Relaxed surfaces of NiMnO3 (Pnma)

Miller indices refer to the conventional cell with roughly a = 5.1 Å, b = 7.2 Å, c = 4.9 Å. A slab's termination, or an adsorbate's site, needn't be the most stable one. Unless it was free, the lattice is the bulk crystal's, which may come from another functional.

A (010) slab (8 Mn, 8 Ni and 24 O atoms, net moment 0.2 μB), relaxed in r2SCAN+U with the first 14 atoms held:
40
Lattice="4.942 0 0 0 5.1253 0 0 0 27.3595" pbc="T T F"
Mn 2.471 0 11.21
Mn 0 2.563 11.21
O 3.37 1.588 11.675
O 4.043 4.151 11.675
Ni 4.892 0.21 13.012
O 0.621 2.264 13.012
Ni 2.522 2.773 13.012
O 1.85 4.827 13.012
O 3.37 1.588 14.348
O 4.043 4.151 14.348
Mn 2.471 0 14.814
Mn 0 2.563 14.814
O 0.899 0.974 15.279
O 1.572 3.537 15.279
O 3.382 1.863 7.235
O 4.037 4.433 7.236
Mn 2.586 0.273 7.719
Mn 4.848 2.832 7.697
O 0.993 1.363 8.045
O 1.499 3.932 8.044
Ni 2.41 2.537 9.113
Ni 0.077 5.091 9.112
O 3.12 0.518 9.443
O 4.305 3.079 9.451
O 0.848 0.901 10.762
O 1.631 3.466 10.763
Ni 2.483 2.166 16.363
Ni 4.927 4.729 16.361
O 3.069 0.224 16.621
O 4.341 2.788 16.623
O 0.783 0.498 17.966
O 1.684 3.059 17.969
Mn 0.024 2.229 18.436
Mn 2.44 4.79 18.437
O 3.425 1.145 19.087
O 3.986 3.707 19.089
Ni 0.065 0.062 19.843
Ni 2.391 2.62 19.853
O 0.626 1.898 20.142
O 1.832 4.469 20.137

A (121) slab (20 Mn, 20 Ni and 60 O atoms, net moment 4 μB), relaxed in r2SCAN+U with the first 30 atoms held:
100
Lattice="7.1199 0 0 -0.2591 10.1281 0 0 0 26.5976" pbc="T T F"
O 3.612 3.891 11.418
O 5.621 5.622 11.567
O 1.455 2.278 11.726
O 2.235 7.383 11.685
O 6.18 0.267 11.862
O 1.199 4.994 12.204
O 5.924 2.982 12.339
O 4.885 8.005 12.381
O 1.499 9.767 12.499
O 3.767 1.369 12.647
Ni -0.186 9.054 13.221
Ni 3.444 9.105 13.169
Mn 1.974 1.381 13.299
Mn 5.534 1.381 13.299
O 3.612 5.793 13.296
Mn 1.845 6.445 13.299
Mn 5.405 6.445 13.299
O 0.077 7.096 13.302
Ni 0.246 3.785 13.429
Ni 3.876 3.836 13.377
O 0.182 1.392 13.95
O 2.191 3.123 14.099
O 5.924 4.884 14.217
O 4.885 9.907 14.258
O 2.491 7.896 14.394
O 4.888 2.495 14.735
O 2.494 0.483 14.871
O 1.455 5.506 14.913
O 5.188 7.268 15.03
O 0.077 8.998 15.179
O 0.963 0.155 7.04
O 4.669 3.008 7.209
O 5.994 7.84 7.402
O 1.617 4.757 7.486
O 3.629 6.323 7.651
O 3.511 0.782 7.934
O 7.058 2.199 7.93
Mn 1.718 1.504 8.096
Mn 5.181 1.649 8.126
Ni 3.448 4.204 8.104
Ni -0.086 4.172 8.28
Mn 1.889 6.302 8.376
Mn 5.365 6.587 8.365
Ni 0.057 9.123 8.395
Ni 3.626 9.141 8.639
O 1.872 8.198 8.916
O 0.058 6.148 8.983
O 5.468 9.915 9.032
O 5.088 4.694 9.121
O 2.509 2.829 9.315
O 4.581 7.585 9.706
O 1.189 0.333 9.813
O 2.475 5.471 9.879
O 5.173 2.156 9.956
O 0.115 3.71 10.159
O 3.419 9.739 10.613
Ni 7.037 1.642 10.731
Mn 5.414 3.899 10.728
O -0.141 8.329 10.69
Mn 1.624 9.042 10.7
Mn 5.259 9.064 10.708
Ni 3.432 1.688 10.753
Mn 1.876 3.896 10.759
Ni 0.236 6.444 11.028
Ni 3.813 6.476 11.107
Ni -0.124 6.414 15.491
Ni 3.454 6.445 15.57
Ni 0.517 1.073 15.844
Mn 1.814 8.993 15.838
Ni 4.032 1.119 15.866
Mn 2.065 3.847 15.897
Mn 5.551 3.825 15.889
O 3.831 4.561 15.907
Mn 5.396 8.99 15.87
O 0.27 3.15 15.984
O 3.575 9.179 16.438
O 5.895 0.606 16.641
O 1.215 7.418 16.719
O 2.76 2.429 16.785
O 6.228 5.305 16.892
O 1.181 10.061 17.282
O 5.721 8.196 17.477
O 5.341 2.974 17.566
O 3.631 6.741 17.614
O 1.817 4.691 17.681
Ni 0.064 3.749 17.959
Ni 3.632 3.766 18.202
Mn 5.445 6.302 18.233
Mn 1.801 6.587 18.222
Ni 3.776 8.718 18.318
Mn 5.888 1.113 18.472
Mn 2.231 1.258 18.502
Ni 0.242 8.685 18.494
O 4.011 0.563 18.668
O 0.438 1.979 18.663
O 0.06 6.566 18.946
O 2.072 8.132 19.112
O 4.816 5.049 19.195
O 6.14 9.882 19.388
O 2.986 2.607 19.557

A (140) slab (28 Mn, 28 Ni and 84 O atoms), relaxed in r2SCAN+U with the first 60 atoms held:
140
Lattice="4.942 0 0 0 21.7314 0 0 0 25.5622" pbc="T T F"
O 0.899 8.353 10.54
O 1.85 1.565 10.557
Ni 0.051 12.514 10.586
O 1.572 16.492 10.569
Ni 4.892 2.045 10.726
Mn 2.471 7.28 10.656
Mn 2.471 18.145 10.656
O 3.37 19.798 10.744
O 4.043 6.206 10.772
O 3.092 12.994 10.755
O 0.621 3.983 11.407
O 1.572 10.771 11.39
Ni 2.42 14.932 11.436
O 0.899 18.91 11.419
Mn 0 9.697 11.506
Mn 0 20.563 11.506
O 4.043 0.485 11.594
Ni 2.522 4.463 11.576
O 3.37 8.624 11.622
O 4.321 15.412 11.605
O 0.899 13.188 12.24
O 1.85 6.4 12.257
Ni 0.051 17.349 12.286
O 1.572 21.328 12.269
Mn 2.471 1.249 12.356
O 3.37 2.902 12.444
Ni 4.892 6.88 12.426
Mn 2.471 12.115 12.356
O 4.043 11.041 12.472
O 3.092 17.829 12.455
O 0.899 2.014 13.119
O 0.621 8.818 13.107
O 1.572 15.606 13.09
Ni 2.42 19.767 13.136
Mn 0 3.667 13.206
Mn 0 14.532 13.206
O 4.043 5.32 13.294
Ni 2.522 9.298 13.276
O 3.37 13.459 13.322
O 4.321 20.247 13.305
O 0.899 18.024 13.94
Ni 0.051 0.453 13.986
O 1.572 4.431 13.969
O 1.85 11.236 13.957
Mn 2.471 6.084 14.056
O 3.37 7.737 14.144
Ni 4.892 11.716 14.126
Mn 2.471 16.95 14.056
O 3.092 0.933 14.155
O 4.043 15.876 14.172
Ni 2.42 2.871 14.836
O 0.899 6.849 14.819
O 0.621 13.653 14.807
O 1.572 20.441 14.79
Mn 0 8.502 14.906
Mn 0 19.368 14.906
O 4.321 3.351 15.005
O 4.043 10.155 14.994
Ni 2.522 14.133 14.976
O 3.37 18.294 15.022
O 2.647 7.321 6.465
O 2.909 17.955 6.821
O 3.491 9.954 7.066
O 1.658 13.531 7.222
O 0.729 20.217 7.222
O 3.091 3.305 7.299
Mn 2.525 8.595 7.396
Mn 2.346 19.399 7.434
Ni 4.861 2.663 7.483
O 1.383 1.303 7.725
O 0.87 8.997 7.801
Ni 0.067 14.161 7.825
Mn 0.027 10.777 7.98
O 4.093 12.508 7.97
O 0.661 15.932 8.018
Mn 0.008 0.029 8.052
Ni 2.59 5.009 8.2
O 4.371 5.766 8.224
Ni 2.486 16.628 8.317
O 3.321 20.721 8.266
O 0.983 3.71 8.68
O 3.478 14.889 8.739
Mn 2.436 2.454 8.811
O 1.642 11.459 8.795
Mn 2.462 13.117 8.757
O 4.069 1.503 8.943
O 1.717 18.438 8.942
Ni 4.867 19.205 8.894
Ni 0.057 7.496 8.965
O 3.144 8.236 9.052
O 1.547 6.101 9.522
O 3.969 17.409 9.64
Mn 4.931 4.93 9.736
O 0.888 14.011 9.661
O 3.319 3.875 9.842
Mn 0.016 15.753 9.763
O 0.607 20.875 9.787
Ni 2.496 10.004 9.925
O 4.356 10.555 9.957
Ni 2.47 21.38 10.125
Ni 4.941 5.267 15.438
O 1.885 16.092 15.606
Ni 0.024 16.644 15.637
O 0.848 1.041 15.72
O 3.078 5.772 15.775
Mn 2.487 10.894 15.799
Mn 2.459 21.717 15.826
O 1.498 9.238 15.923
O 3.359 12.637 15.901
O 4.018 20.547 16.04
O 0.673 18.412 16.511
O 1.598 3.413 16.619
O 4.189 8.209 16.621
Ni 2.528 19.151 16.597
Ni 2.397 7.442 16.669
Mn 4.907 2.462 16.751
O 1.007 11.757 16.823
Mn 4.933 13.53 16.805
O 4.112 15.189 16.767
O 3.454 1.206 16.882
Ni 0.015 10.019 17.245
O 0.849 5.925 17.296
O 1.9 20.881 17.339
Ni 0.119 21.638 17.362
Mn 2.479 4.887 17.51
O 3.132 10.715 17.544
O 1.621 14.139 17.592
Mn 2.498 15.87 17.582
Ni 2.538 12.486 17.737
O 3.854 3.613 17.838
O 3.34 17.65 17.761
Ni 2.39 2.253 18.08
Mn 4.816 7.248 18.128
Mn 0.054 18.053 18.167
O 0.619 1.611 18.263
O 3.199 6.431 18.34
O 4.129 13.116 18.341
O 1.02 16.694 18.496
O 0.437 8.692 18.742
O 0.176 19.327 19.097

A (111) slab (16 Mn, 16 Ni and 48 O atoms), relaxed in r2SCAN+U with the first 30 atoms held:
80
Lattice="7.1199 0 0 3.4304 8.038 0 0 0 27.443" pbc="T T F"
O 1.758 2.196 11.534
O 5.924 7.716 11.513
Mn 1.974 4.102 11.745
Mn 5.534 4.102 11.745
O 5.144 0.487 11.977
O 9.31 6.007 11.956
Ni 7.193 1.747 12.444
Ni 3.703 1.779 12.379
O 7.302 4.318 12.36
O 4.888 5.611 12.758
O 3.767 7.953 13.138
O 5.144 2.884 13.16
Mn 5.534 7.333 13.34
Mn 9.094 7.333 13.34
O 2.494 3.745 13.52
O 7.302 6.714 13.543
O 2.75 1.017 13.923
Ni 7.565 4.882 14.236
O 7.456 2.311 14.321
Ni 3.935 4.849 14.301
O 5.448 0.622 14.725
O 9.614 6.141 14.703
Mn 2.104 2.527 14.935
Mn 5.664 2.527 14.935
O 5.88 4.432 15.146
O 5.144 6.951 15.168
O 3.871 2.743 15.55
Ni 0.272 0.205 15.569
Ni 3.762 0.172 15.635
O 8.578 4.037 15.948
O 9.942 6.897 7.386
O 7.312 5.849 7.907
Ni 0.223 0.307 8.147
Ni 7.371 7.981 8.161
O 5.68 1.101 8.25
O 5.406 3.937 8.315
Mn 9.199 5.819 8.626
O 5.481 7.645 8.605
O 1.124 1.919 8.665
Mn 5.624 5.672 8.699
Ni 7.151 3.474 9.194
Ni 3.709 3.61 9.328
O 3.836 5.643 9.409
O 3.665 1.582 9.626
O 8.312 7.294 9.716
O 8.819 4.282 9.859
Mn 1.902 0.988 10.049
Mn 5.468 0.957 10.087
O 0.122 0.267 10.259
O 6.227 5.284 10.369
O 6.176 2.634 10.715
O 3.799 3.722 11.249
Ni 3.936 6.645 11.222
Ni 7.482 6.623 11.29
O 1.591 1.417 16.341
O 7.536 6.421 16.409
Mn 9.28 5.732 16.504
Mn 5.744 5.689 16.559
O 6.057 2.222 16.718
O 3.978 5.078 16.922
O 9.922 7.42 17.146
Ni 7.707 2.946 17.4
O 3.958 0.873 17.481
Ni 4.22 2.902 17.465
O 6.509 4.659 17.909
O 5.55 6.995 18.099
Mn 2.15 0.871 18.208
Mn 5.711 0.835 18.286
O 2.422 2.842 18.418
O 9.047 5.412 18.468
Ni 3.776 6.267 18.591
Ni 7.335 6.269 18.694
O 7.511 1.127 18.776
O 5.164 2.404 19.187
O 8.457 7.689 19.412
Mn 2.282 4.102 19.661
Mn 5.881 4.013 19.847
O 4.027 4.727 19.897
O 7.786 3.725 20.262
O 6.638 5.658 20.399
